Relaxed point defects in BaCuYTe3 (Cmcm)

Each is one defect in a periodic cell, named by the atoms that it adds and removes. Nearby atoms may have rearranged, and its site needn't be the most stable one. Unless it was free, the lattice is the bulk crystal's, which may come from another functional.

One Cu vacancy (Ba8Cu7Te24Y8, charge -1), relaxed in r2SCAN:
47
Lattice="-6.6568 -7.462 0 4.4379 0 11.4327 -11.0946 7.462 0" pbc="T T T"
Y -13.308 -0.009 0.012
Y -8.856 -0.014 0.018
Y -4.459 -0.006 0.015
Te -6.662 -2.054 0.609
Te -11.114 -2.03 0.712
Te -2.204 -2.021 0.705
Te -8.878 5.427 0.713
Te -6.627 -6.416 2.848
Te -4.357 1.046 2.846
Ba -6.652 3.64 2.848
Ba -8.835 -3.68 2.855
Ba -4.481 -3.628 2.861
Cu -15.538 -0.495 2.864
Cu -11.161 -0.467 2.858
Cu -2.182 -0.47 2.866
Te -8.94 1.013 2.857
Te -13.361 1.053 2.859
Ba -11.103 3.706 2.863
Te -11.117 -2.037 5.004
Te -2.203 -2.022 5.017
Te -8.869 5.424 5.008
Te -6.666 -2.054 5.109
Y -13.305 0 5.71
Y -8.872 -0.018 5.691
Y -4.455 -0.013 5.674
Y 0.02 0.009 5.705
Te -4.406 -5.429 6.414
Te -11.095 2.028 6.424
Te -6.662 2.03 6.394
Te -2.219 2.014 6.405
Ba -6.65 -3.695 8.508
Cu 2.242 0.489 8.548
Ba -2.215 -3.689 8.637
Te -8.887 -1.019 8.578
Te -4.437 -0.996 8.564
Te 0.02 -1.017 8.56
Cu -11.104 0.496 8.574
Cu -6.668 0.499 8.553
Cu -2.2 0.498 8.564
Ba -8.877 3.727 8.565
Ba -4.433 3.721 8.556
Te -6.647 6.42 8.572
Te -4.448 -5.451 10.701
Te -11.077 2.018 10.732
Te -6.654 2.024 10.712
Te -2.214 2.04 10.714
Y -2.219 -7.454 11.427
